Relaxed point defects in Cr4OsGaC2 (P-6m2)

Each is one defect in a periodic cell, named by the atoms that it adds and removes. Nearby atoms may have rearranged, and its site needn't be the most stable one. Unless it was free, the lattice is the bulk crystal's, which may come from another functional.

One Ga vacancy (C24Cr48Ga11Os12), relaxed in PBEsol:
95
Lattice="-8.3621 -4.8279 0 8.3621 -4.8279 0 0 0 12.5955" pbc="T T T"
Os 0 -9.655 0
Os -1.393 -7.242 0
Os 1.393 -7.242 0
Os -5.573 -4.829 0
Os -2.789 -4.826 0
Os 0 -4.825 0
Os 2.789 -4.826 0
Os 5.573 -4.829 0
Os -4.178 -2.413 0
Os -1.395 -2.417 0
Os 1.395 -2.417 0
Os 4.178 -2.413 0
Cr 0 -8.046 2.073
Cr -4.181 -5.633 2.073
Cr -1.393 -5.625 2.064
Cr 1.393 -5.625 2.064
Cr 4.181 -5.633 2.073
Cr -5.568 -3.223 2.064
Cr -2.787 -3.219 2.078
Cr 0 -3.219 2.073
Cr 2.787 -3.219 2.078
Cr 5.568 -3.223 2.064
Cr -1.4 -0.808 2.064
Cr 1.4 -0.808 2.064
C -2.787 -6.437 3.165
C 0 -6.438 3.164
C 2.787 -6.437 3.165
C -6.969 -4.023 3.164
C -4.181 -4.024 3.178
C -1.393 -4.023 3.178
C 1.393 -4.023 3.178
C 4.181 -4.024 3.178
C 6.969 -4.023 3.164
C -2.788 -1.609 3.178
C 0 -1.609 3.165
C 2.788 -1.609 3.178
Cr -4.182 -7.238 4.222
Cr -1.417 -7.228 4.185
Cr 1.417 -7.228 4.185
Cr 4.182 -7.238 4.222
Cr -5.589 -4.82 4.221
Cr -2.791 -4.829 4.222
Cr 0 -4.844 4.221
Cr 2.791 -4.829 4.222
Cr 5.589 -4.82 4.221
Cr -1.391 -2.417 4.222
Cr 1.391 -2.417 4.222
Cr 0 -0.027 4.185
Ga -2.652 -8.043 6.298
Ga 2.652 -8.043 6.298
Ga -1.329 -5.751 6.298
Ga 1.329 -5.751 6.298
Ga -4.192 -5.626 6.298
Ga 4.192 -5.626 6.298
Ga -7.039 -5.517 6.298
Ga 7.039 -5.517 6.298
Ga -2.787 -3.219 6.298
Ga 0 -3.231 6.298
Ga 2.787 -3.219 6.298
Cr -4.182 -7.238 8.373
Cr -1.417 -7.228 8.41
Cr 1.417 -7.228 8.41
Cr 4.182 -7.238 8.373
Cr -5.589 -4.82 8.374
Cr -2.791 -4.829 8.373
Cr 0 -4.844 8.374
Cr 2.791 -4.829 8.373
Cr 5.589 -4.82 8.374
Cr -1.391 -2.417 8.373
Cr 1.391 -2.417 8.373
Cr 0 -0.027 8.41
C -2.787 -6.437 9.431
C 0 -6.438 9.431
C 2.787 -6.437 9.431
C -6.969 -4.023 9.431
C -4.181 -4.024 9.418
C -1.393 -4.023 9.418
C 1.393 -4.023 9.418
C 4.181 -4.024 9.418
C 6.969 -4.023 9.431
C -2.788 -1.609 9.418
C 0 -1.609 9.431
C 2.788 -1.609 9.418
Cr 0 -8.046 10.523
Cr -4.181 -5.633 10.522
Cr -1.393 -5.625 10.531
Cr 1.393 -5.625 10.531
Cr 4.181 -5.633 10.522
Cr -5.568 -3.223 10.531
Cr -2.787 -3.219 10.517
Cr 0 -3.219 10.522
Cr 2.787 -3.219 10.517
Cr 5.568 -3.223 10.531
Cr -1.4 -0.808 10.531
Cr 1.4 -0.808 10.531
